Relaxed surfaces of NaHf3N4 (Cmmm)

Miller indices refer to the conventional cell with roughly a = 9.1 Å, b = 6.4 Å, c = 3.2 Å. A slab's termination, or an adsorbate's site, needn't be the most stable one. Unless it was free, the lattice is the bulk crystal's, which may come from another functional.

A (100) slab (9 Hf, 12 N and 3 Na atoms), relaxed in r2SCAN with the first 8 atoms held:
24
Lattice="3.2117 0 0 0 6.488 0 0 0 26.318" pbc="T T F"
N 0 3.244 12.004
N 0 0 12.121
Hf 1.606 1.622 12.062
Hf 1.606 4.866 12.062
Hf 0 0 14.314
N 1.606 1.478 14.314
Na 0 3.244 14.314
N 1.606 5.01 14.314
N 0 0 7.454
N 0 3.244 7.543
Hf 1.606 1.592 7.684
Hf 1.606 4.896 7.684
N 1.606 1.74 9.743
N 1.606 4.748 9.743
Na 0 0 9.833
Hf 0 3.244 9.817
N 0 0 16.514
Hf 1.606 1.594 16.62
Hf 1.606 4.894 16.62
N 0 3.244 16.671
N 1.606 1.814 18.694
N 1.606 4.674 18.694
Hf 0 3.244 18.775
Na 0 0 19.101

A (021) slab (15 Hf, 20 N and 5 Na atoms), relaxed in r2SCAN:
40
Lattice="6.4126 0 0 0.0865 6.412 0 0 0 24.3318" pbc="T T F"
Na 3.293 3.249 7.247
N 1.552 1.531 7.43
N 4.992 4.925 7.618
Hf 0.026 0.026 7.7
Hf 3.19 0.082 7.736
N 4.928 1.579 7.709
Hf 0.125 3.189 7.736
N 1.645 4.906 7.709
N 3.27 0.013 9.823
N 0.057 3.27 9.823
N 6.466 6.379 9.757
Na 1.666 1.644 9.918
Hf 4.843 1.669 9.915
Hf 1.734 4.82 9.915
Hf 4.903 4.837 9.893
N 3.365 3.32 9.984
N 4.873 4.808 12.053
Na 0.065 0.064 12.166
Hf 3.271 0.064 12.166
N 4.858 1.706 12.166
Hf 0.108 3.27 12.166
Hf 3.315 3.27 12.166
N 1.771 4.835 12.166
N 1.756 1.733 12.279
N 3.265 3.221 14.348
Hf 1.727 1.703 14.439
Hf 4.895 1.72 14.417
Hf 1.786 4.871 14.417
Na 4.963 4.897 14.414
N 3.273 0.116 14.509
N 0.16 3.271 14.509
N 0.164 0.161 14.575
Hf 3.353 0.047 16.596
Hf 0.104 0.103 16.632
N 4.984 1.634 16.623
Hf 0.092 3.352 16.596
N 1.701 4.962 16.623
N 1.637 1.616 16.714
N 5.077 5.009 16.902
Na 3.336 3.291 17.085
